Relaxed surfaces of AgCu2AsTe4 (I-42m)

Miller indices refer to the conventional cell with roughly a = 6.2 Å, c = 12.0 Å. A slab's termination, or an adsorbate's site, needn't be the most stable one. Unless it was free, the lattice is the bulk crystal's, which may come from another functional.

A (001) slab (4 Ag, 4 As, 8 Cu and 16 Te atoms), relaxed in r2SCAN with the first 16 atoms held:
32
Lattice="8.7171 0 0 0 8.7171 0 0 0 24.5718" pbc="T T F"
As 0 0.523 5.976
As 4.359 3.835 5.976
Ag 4.359 1.384 6.82
Ag 0 2.974 6.82
Te 2.327 4.383 7.51
Te 6.39 4.383 7.51
Te 2.031 8.693 7.51
Te 6.686 8.693 7.51
Cu 2.179 2.179 8.899
Cu 6.538 2.179 8.899
Cu 2.179 6.538 8.899
Cu 6.538 6.538 8.899
Te 4.359 2.114 10.224
Te 0 2.245 10.224
Te 0 6.473 10.224
Te 4.359 6.603 10.224
As 0 4.36 11.837
As 4.359 8.715 11.837
Ag 4.359 4.368 11.889
Ag 0 8.707 11.889
Te 2.31 0.013 13.484
Te 6.407 0.013 13.484
Te 2.048 4.346 13.484
Te 6.669 4.346 13.484
Cu 2.179 6.538 14.842
Cu 6.538 6.538 14.842
Cu 2.179 2.179 14.882
Cu 6.538 2.179 14.882
Te 0 1.418 16.039
Te 4.359 2.941 16.039
Te 4.359 5.795 16.009
Te 0 7.281 16.009

A (001) slab with O added as an adsorbate (4 Ag, 4 As, 8 Cu, 1 O and 16 Te atoms), relaxed in r2SCAN with the first 16 atoms held:
33
Lattice="8.7171 0 0 0 8.7171 0 0 0 24.5718" pbc="T T F"
Te 0 1.43 6.032
Te 4.359 2.928 6.032
Te 4.359 5.793 6.038
Te 0 7.282 6.038
Cu 2.179 2.179 7.212
Cu 6.538 2.179 7.212
Cu 2.179 6.538 7.216
Cu 6.538 6.538 7.216
Te 2.245 0 8.599
Te 6.473 0 8.599
Te 2.114 4.359 8.599
Te 6.603 4.359 8.599
Ag 0 0 10.224
As 4.359 0 10.224
As 0 4.359 10.224
Ag 4.359 4.359 10.224
Te 0 2.222 11.822
Te 0 6.479 11.822
Te 4.359 2.132 11.901
Te 4.359 6.608 11.875
Cu 2.158 6.481 13.151
Cu 6.559 6.481 13.151
Cu 2.172 2.224 13.256
Cu 6.545 2.224 13.256
Te 2.022 8.664 14.506
Te 6.695 8.664 14.506
Te 2.373 4.417 14.593
Te 6.345 4.417 14.593
Ag 0 3.015 14.984
Ag 4.359 0.942 15.489
As 0 0.594 16.001
As 4.359 4.241 16.513
O 4.359 2.62 16.896

A (001) slab with O added as an adsorbate (4 Ag, 4 As, 8 Cu, 1 O and 16 Te atoms), relaxed in r2SCAN with the first 16 atoms held:
33
Lattice="8.7171 0 0 0 8.7171 0 0 0 24.5718" pbc="T T F"
Te 0 1.43 6.032
Te 4.359 2.928 6.032
Te 4.359 5.793 6.038
Te 0 7.282 6.038
Cu 2.179 2.179 7.212
Cu 6.538 2.179 7.212
Cu 2.179 6.538 7.216
Cu 6.538 6.538 7.216
Te 2.245 0 8.599
Te 6.473 0 8.599
Te 2.114 4.359 8.599
Te 6.603 4.359 8.599
Ag 0 0 10.224
As 4.359 0 10.224
As 0 4.359 10.224
Ag 4.359 4.359 10.224
Te 0 2.223 11.783
Te 0 6.48 11.848
Te 4.359 2.131 11.893
Te 4.359 6.607 11.894
Cu 2.153 2.283 13.216
Cu 6.564 2.283 13.216
Cu 2.167 6.517 13.165
Cu 6.55 6.517 13.165
Te 2.001 0.005 14.517
Te 6.716 0.005 14.517
Te 2.354 4.435 14.621
Te 6.363 4.435 14.621
Ag 0 3.014 14.953
Ag 4.359 0.957 15.518
As 0 0.616 16.044
As 4.359 3.463 16.273
O 4.359 4.253 17.691

A (001) slab with O2H added as an adsorbate (4 Ag, 4 As, 8 Cu, 1 H, 2 O and 16 Te atoms), relaxed in r2SCAN with the first 16 atoms held:
35
Lattice="8.7171 0 0 0 8.7171 0 0 0 24.5718" pbc="T T F"
Te 0 1.43 6.032
Te 4.359 2.928 6.032
Te 4.359 5.793 6.038
Te 0 7.282 6.038
Cu 2.179 2.179 7.212
Cu 6.538 2.179 7.212
Cu 2.179 6.538 7.216
Cu 6.538 6.538 7.216
Te 2.245 0 8.599
Te 6.473 0 8.599
Te 2.114 4.359 8.599
Te 6.603 4.359 8.599
Ag 0 0 10.224
As 4.359 0 10.224
As 0 4.359 10.224
Ag 4.359 4.359 10.224
Te 4.345 2.129 11.802
Te 8.679 6.467 11.837
Te 8.708 2.214 11.894
Te 4.339 6.613 11.909
Cu 2.203 2.125 13.221
Cu 6.497 2.131 13.202
Cu 6.535 6.436 13.21
Cu 2.12 6.498 13.171
Te 6.82 8.644 14.516
Te 6.43 4.305 14.642
Te 2.236 4.351 14.564
Te 1.953 8.65 14.564
Ag 4.392 1.182 14.741
Ag 0.024 2.912 15.597
As 4.32 4.524 16.209
As 0.004 0.422 16.256
O 4.364 2.718 16.644
H 2.547 2.264 17.012
O 3.284 2.512 17.602

A (001) slab with O2H added as an adsorbate (4 Ag, 4 As, 8 Cu, 1 H, 2 O and 16 Te atoms), relaxed in r2SCAN with the first 16 atoms held:
35
Lattice="8.7171 0 0 0 8.7171 0 0 0 24.5718" pbc="T T F"
Te 0 1.43 6.032
Te 4.359 2.928 6.032
Te 4.359 5.793 6.038
Te 0 7.282 6.038
Cu 2.179 2.179 7.212
Cu 6.538 2.179 7.212
Cu 2.179 6.538 7.216
Cu 6.538 6.538 7.216
Te 2.245 0 8.599
Te 6.473 0 8.599
Te 2.114 4.359 8.599
Te 6.603 4.359 8.599
Ag 0 0 10.224
As 4.359 0 10.224
As 0 4.359 10.224
Ag 4.359 4.359 10.224
Te 8.691 2.228 11.806
Te 4.348 2.116 11.852
Te 8.704 6.47 11.877
Te 4.348 6.618 11.876
Cu 2.139 2.217 13.158
Cu 6.543 2.272 13.188
Cu 2.171 6.561 13.166
Cu 6.52 6.567 13.167
Te 1.992 0.016 14.549
Te 6.737 0.037 14.522
Te 2.24 4.402 14.575
Te 6.446 4.44 14.617
Ag 8.689 2.908 15.337
Ag 4.368 0.918 15.532
As 4.342 3.539 15.888
As 8.711 0.457 16.171
O 4.276 5.946 17.135
H 3.323 6.128 17.093
O 4.273 4.525 17.422

A (001) slab (4 Ag, 4 As, 8 Cu and 16 Te atoms), relaxed in r2SCAN with the first 16 atoms held:
32
Lattice="8.7171 0 0 0 8.7171 0 0 0 24.5718" pbc="T T F"
Te 0 1.43 6.032
Te 4.359 2.928 6.032
Te 4.359 5.793 6.038
Te 0 7.282 6.038
Cu 2.179 2.179 7.212
Cu 6.538 2.179 7.212
Cu 2.179 6.538 7.216
Cu 6.538 6.538 7.216
Te 2.245 0 8.599
Te 6.473 0 8.599
Te 2.114 4.359 8.599
Te 6.603 4.359 8.599
Ag 0 0 10.224
As 4.359 0 10.224
As 0 4.359 10.224
Ag 4.359 4.359 10.224
Te 4.335 2.138 11.829
Te 8.695 2.22 11.833
Te 8.713 6.466 11.883
Te 4.355 6.608 11.885
Cu 2.156 2.168 13.173
Cu 6.515 2.182 13.169
Cu 2.174 6.538 13.19
Cu 6.534 6.528 13.19
Te 2.335 4.368 14.562
Te 6.397 4.369 14.58
Te 2.024 8.696 14.576
Te 6.707 8.7 14.555
Ag 4.369 1.374 15.218
Ag 0.013 2.974 15.284
As 8.716 0.524 16.125
As 4.359 3.811 16.104

A (112) slab (3 Ag, 3 As, 6 Cu and 12 Te atoms), relaxed in r2SCAN with the first 12 atoms held:
24
Lattice="7.334 0 0 0 8.7171 0 0 0 22.3763" pbc="T T F"
As 4.857 0 5.659
Ag 4.757 4.359 6.436
Cu 1.115 2.093 6.484
Cu 1.115 6.624 6.484
Te 2.4 0 6.646
Te 2.081 4.359 6.683
Te 6.008 2.02 6.899
Te 6.008 6.697 6.899
Ag 2.153 0 9.455
Cu 5.82 2.179 9.455
As 2.153 4.359 9.455
Cu 5.82 6.538 9.455
Te 6.931 4.359 10.245
Te 6.859 0 10.27
Te 3.46 2.233 10.418
Te 3.46 6.484 10.418
As 6.918 0 12.923
Cu 3.239 2.18 12.974
Cu 3.239 6.537 12.974
Ag 6.8 4.359 13.056
Te 4.367 0 13.719
Te 4.185 4.359 13.846
Te 0.856 2.075 13.911
Te 0.856 6.642 13.911

A (112) slab with O added as an adsorbate (3 Ag, 3 As, 6 Cu, 1 O and 12 Te atoms), relaxed in r2SCAN with the first 12 atoms held:
25
Lattice="7.334 0 0 0 8.7171 0 0 0 22.3763" pbc="T T F"
Te 0.845 2.084 5.968
Te 4.185 4.359 6.033
Te 0.845 6.633 5.968
Te 4.352 0 6.142
As 6.904 0 6.935
Cu 3.232 2.181 6.899
Ag 6.792 4.359 6.863
Cu 3.232 6.536 6.899
Te 3.46 2.245 9.455
Te 3.46 6.473 9.455
Te 6.847 0 9.581
Te 6.924 4.359 9.686
Cu 5.803 2.19 10.407
Cu 5.804 6.527 10.408
Ag 2.18 0 10.495
As 2.158 4.359 10.481
Te 5.986 2.101 12.948
Te 5.985 6.614 12.949
Te 2.222 0.004 13.283
Te 2.074 4.363 13.276
Cu 1.052 2.139 13.462
Cu 1.051 6.587 13.459
Ag 4.72 4.356 13.604
As 4.791 8.715 14.111
O 4.952 8.715 15.727

A (112) slab with O added as an adsorbate (3 Ag, 3 As, 6 Cu, 1 O and 12 Te atoms), relaxed in r2SCAN with the first 12 atoms held:
25
Lattice="7.334 0 0 0 8.7171 0 0 0 22.3763" pbc="T T F"
As 4.857 0 5.659
Ag 4.757 4.359 6.436
Cu 1.115 2.093 6.484
Cu 1.115 6.624 6.484
Te 2.4 0 6.646
Te 2.081 4.359 6.683
Te 6.008 2.02 6.899
Te 6.008 6.697 6.899
Ag 2.153 0 9.455
Cu 5.82 2.179 9.455
As 2.153 4.359 9.455
Cu 5.82 6.538 9.455
Te 6.943 4.359 10.216
Te 6.835 0 10.329
Te 3.452 2.247 10.404
Te 3.449 6.469 10.401
Cu 3.286 2.407 12.94
Cu 3.28 6.31 12.938
As 7.28 0.006 12.988
Ag 6.987 4.367 12.988
Te 3.851 8.715 13.706
O 5.844 0.015 13.987
Te 1.033 2.145 14.035
Te 4.441 4.361 14.031
Te 1.03 6.586 14.045

A (112) slab with O added as an adsorbate (3 Ag, 3 As, 6 Cu, 1 O and 12 Te atoms), relaxed in r2SCAN with the first 12 atoms held:
25
Lattice="7.334 0 0 0 8.7171 0 0 0 22.3763" pbc="T T F"
Te 0.845 2.084 5.968
Te 4.185 4.359 6.033
Te 0.845 6.633 5.968
Te 4.352 0 6.142
As 6.904 0 6.935
Cu 3.232 2.181 6.899
Ag 6.792 4.359 6.863
Cu 3.232 6.536 6.899
Te 3.46 2.245 9.455
Te 3.46 6.473 9.455
Te 6.847 0 9.581
Te 6.924 4.359 9.686
Cu 5.797 2.192 10.378
Cu 5.789 6.561 10.396
Ag 2.167 8.705 10.382
As 1.865 3.775 10.983
O 2.719 5.32 11.041
Te 6.055 2.288 12.888
Te 5.995 6.818 12.934
Te 2.318 0.291 13.152
Cu 1.329 2.729 13.169
Ag 4.478 4.503 13.445
Cu 1.123 6.807 13.572
As 4.83 0.215 14.062
Te 2.023 4.696 14.549

A (112) slab with O2H added as an adsorbate (3 Ag, 3 As, 6 Cu, 1 H, 2 O and 12 Te atoms), relaxed in r2SCAN with the first 12 atoms held:
27
Lattice="7.334 0 0 0 8.7171 0 0 0 22.3763" pbc="T T F"
As 4.857 0 5.659
Ag 4.757 4.359 6.436
Cu 1.115 2.093 6.484
Cu 1.115 6.624 6.484
Te 2.4 0 6.646
Te 2.081 4.359 6.683
Te 6.008 2.02 6.899
Te 6.008 6.697 6.899
Ag 2.153 0 9.455
Cu 5.82 2.179 9.455
As 2.153 4.359 9.455
Cu 5.82 6.538 9.455
Te 6.944 4.359 10.217
Te 6.856 -0.001 10.285
Te 3.465 2.236 10.417
Te 3.463 6.479 10.424
Cu 3.153 2.107 12.954
Ag 6.915 4.385 13.048
Cu 3.139 6.6 12.962
As 6.894 8.713 12.95
Te 4.193 4.353 13.614
Te 4.359 8.71 13.762
Te 0.824 2.06 13.971
Te 0.828 6.678 14.015
O 4.193 4.337 15.64
O 2.822 4.269 16.099
H 2.783 3.353 16.412

A (112) slab with O2H added as an adsorbate (3 Ag, 3 As, 6 Cu, 1 H, 2 O and 12 Te atoms), relaxed in r2SCAN with the first 12 atoms held:
27
Lattice="7.334 0 0 0 8.7171 0 0 0 22.3763" pbc="T T F"
Te 0.845 2.084 5.968
Te 4.185 4.359 6.033
Te 0.845 6.633 5.968
Te 4.352 0 6.142
As 6.904 0 6.935
Cu 3.232 2.181 6.899
Ag 6.792 4.359 6.863
Cu 3.232 6.536 6.899
Te 3.46 2.245 9.455
Te 3.46 6.473 9.455
Te 6.847 0 9.581
Te 6.924 4.359 9.686
Ag 2.152 0.007 10.413
Cu 5.805 2.185 10.408
Cu 5.806 6.529 10.419
As 2.166 4.354 10.472
Te 6.021 2.023 12.948
Te 6.065 6.738 12.968
Te 2.418 8.602 13.179
Cu 1.156 2.002 13.265
Ag 4.763 4.402 13.295
Te 2.08 4.307 13.392
Cu 1.063 6.631 13.829
As 4.846 0.011 14.206
O 1.925 4.415 15.523
O 1.263 5.687 15.799
H 0.392 5.38 16.091

A (001) slab with H added as an adsorbate (4 Ag, 4 As, 8 Cu, 1 H and 16 Te atoms), relaxed in r2SCAN with the first 16 atoms held:
33
Lattice="8.7171 0 0 0 8.7171 0 0 0 24.5718" pbc="T T F"
Te 0 1.43 6.032
Te 4.359 2.928 6.032
Te 4.359 5.793 6.038
Te 0 7.282 6.038
Cu 2.179 2.179 7.212
Cu 6.538 2.179 7.212
Cu 2.179 6.538 7.216
Cu 6.538 6.538 7.216
Te 2.245 0 8.599
Te 6.473 0 8.599
Te 2.114 4.359 8.599
Te 6.603 4.359 8.599
Ag 0 0 10.224
As 4.359 0 10.224
As 0 4.359 10.224
Ag 4.359 4.359 10.224
Te 0 2.229 11.795
Te 4.359 2.126 11.856
Te 0 6.464 11.892
Te 4.359 6.619 11.877
Cu 2.152 2.259 13.151
Cu 6.565 2.259 13.151
Cu 2.188 6.575 13.181
Cu 6.529 6.575 13.181
Te 1.991 0.049 14.529
Te 6.727 0.049 14.529
Te 2.259 4.416 14.592
Te 6.458 4.416 14.592
Ag 0 2.923 15.343
Ag 4.359 0.968 15.518
As 4.359 3.579 15.916
As 0 0.463 16.167
H 4.359 4.581 17.059

A (001) slab with H added as an adsorbate (4 Ag, 4 As, 8 Cu, 1 H and 16 Te atoms), relaxed in r2SCAN with the first 16 atoms held:
33
Lattice="8.7171 0 0 0 8.7171 0 0 0 24.5718" pbc="T T F"
Te 0 1.43 6.032
Te 4.359 2.928 6.032
Te 4.359 5.793 6.038
Te 0 7.282 6.038
Cu 2.179 2.179 7.212
Cu 6.538 2.179 7.212
Cu 2.179 6.538 7.216
Cu 6.538 6.538 7.216
Te 2.245 0 8.599
Te 6.473 0 8.599
Te 2.114 4.359 8.599
Te 6.603 4.359 8.599
Ag 0 0 10.224
As 4.359 0 10.224
As 0 4.359 10.224
Ag 4.359 4.359 10.224
Te 0.004 2.225 11.801
Te 4.362 2.143 11.863
Te 0.001 6.459 11.914
Te 4.36 6.609 11.864
Cu 2.167 2.206 13.192
Cu 6.557 2.2 13.189
Cu 2.196 6.578 13.213
Cu 6.524 6.578 13.213
Te 2.094 0.022 14.589
Te 6.623 0.02 14.592
Te 2.426 4.389 14.565
Te 6.29 4.385 14.559
Ag 0 3.12 14.766
Ag 4.358 1.402 15.547
As 0.001 0.067 16.217
H 0 1.62 16.304
As 4.361 3.875 16.258

A (001) slab with Cl added as an adsorbate (4 Ag, 4 As, 1 Cl, 8 Cu and 16 Te atoms), relaxed in r2SCAN with the first 16 atoms held:
33
Lattice="8.7171 0 0 0 8.7171 0 0 0 24.5718" pbc="T T F"
Te 0 1.43 6.032
Te 4.359 2.928 6.032
Te 4.359 5.793 6.038
Te 0 7.282 6.038
Cu 2.179 2.179 7.212
Cu 6.538 2.179 7.212
Cu 2.179 6.538 7.216
Cu 6.538 6.538 7.216
Te 2.245 0 8.599
Te 6.473 0 8.599
Te 2.114 4.359 8.599
Te 6.603 4.359 8.599
Ag 0 0 10.224
As 4.359 0 10.224
As 0 4.359 10.224
Ag 4.359 4.359 10.224
Te 8.713 2.232 11.805
Te 4.355 2.119 11.854
Te 8.714 6.466 11.879
Te 4.355 6.618 11.875
Cu 2.152 2.264 13.171
Cu 6.559 2.269 13.174
Cu 2.18 6.562 13.167
Cu 6.53 6.562 13.165
Te 1.973 0.035 14.517
Te 6.741 0.036 14.514
Te 2.245 4.425 14.605
Te 6.462 4.429 14.61
Ag 8.711 2.92 15.351
Ag 4.356 0.913 15.476
As 4.353 3.516 15.885
As 8.714 0.459 16.163
Cl 4.348 4.606 17.806

A (001) slab with Cl added as an adsorbate (4 Ag, 4 As, 1 Cl, 8 Cu and 16 Te atoms), relaxed in r2SCAN with the first 16 atoms held:
33
Lattice="8.7171 0 0 0 8.7171 0 0 0 24.5718" pbc="T T F"
Te 0 1.43 6.032
Te 4.359 2.928 6.032
Te 4.359 5.793 6.038
Te 0 7.282 6.038
Cu 2.179 2.179 7.212
Cu 6.538 2.179 7.212
Cu 2.179 6.538 7.216
Cu 6.538 6.538 7.216
Te 2.245 0 8.599
Te 6.473 0 8.599
Te 2.114 4.359 8.599
Te 6.603 4.359 8.599
Ag 0 0 10.224
As 4.359 0 10.224
As 0 4.359 10.224
Ag 4.359 4.359 10.224
Te 0 2.233 11.807
Te 4.359 6.609 11.835
Te 4.359 2.145 11.899
Te 0 6.459 11.903
Cu 2.141 2.241 13.22
Cu 6.576 2.241 13.22
Cu 2.208 6.614 13.187
Cu 6.509 6.614 13.187
Te 2.437 4.435 14.541
Te 6.28 4.435 14.541
Te 2.094 0.032 14.588
Te 6.623 0.032 14.588
Ag 0 3.19 14.806
Ag 4.359 1.415 15.577
As 4.359 3.901 16.244
As 0 8.417 16.166
Cl 0 1.722 17.144
